Relaxed crystal structures

GaTaO4 (Pnc2), relaxed in r2SCAN:
{"group": "Pnc2", "cell": {"a": 4.935, "b": 4.637, "c": 5.575}, "sites": [["Ga", "2a", 0, 0, 0], ["Ta", "2b", 0.5, 0, 0.3548], ["O", "4c", 0.1776, 0.2294, 0.2796], ["O", "4c", 0.3289, 0.7246, 0.5561]]}

Mg2HgTe3 (Imm2), relaxed in r2SCAN:
{"group": "Imm2", "cell": {"a": 13.79, "b": 4.615, "c": 6.472}, "sites": [["Hg", "2a", 0, 0, 0], ["Mg", "4c", 0.3326, 0, 0.0017], ["Te", "2b", 0, 0.5, 0.2576], ["Te", "4c", 0.1691, 0, 0.7458]]}
